Relaxed structures from a DFT study of gaseous MnBr3; name: manganese tribromide

They can include metastable forms and fragments. An ion may have rearranged or come apart. Learned potentials proposed many of the starting structures.

The neutral form of MnBr3 (3 Br and 1 Mn atoms, quintet), relaxed in ωB97X-D3(BJ):
4
pbc="F F F"
Mn -0.16 -0.021 -0.179
Br -0.511 -2.251 -0.501
Br -0.667 2.099 -0.846
Br 1.338 0.173 1.525

The cation of MnBr3 (3 Br and 1 Mn atoms, charge +1, sextet), relaxed in ωB97X-D3(BJ):
4
pbc="F F F"
Mn -0.198 -0.581 -0.161
Br -0.849 -2.685 -0.663
Br -0.47 2.056 0.016
Br 1.517 1.21 0.809

The anion of MnBr3 (3 Br and 1 Mn atoms, charge -1, sextet), relaxed in ωB97X-D3(BJ):
4
pbc="F F F"
Mn -0.002 -0.001 0.002
Br -0.731 -2.191 -0.774
Br -0.868 2.017 -1.053
Br 1.602 0.175 1.825
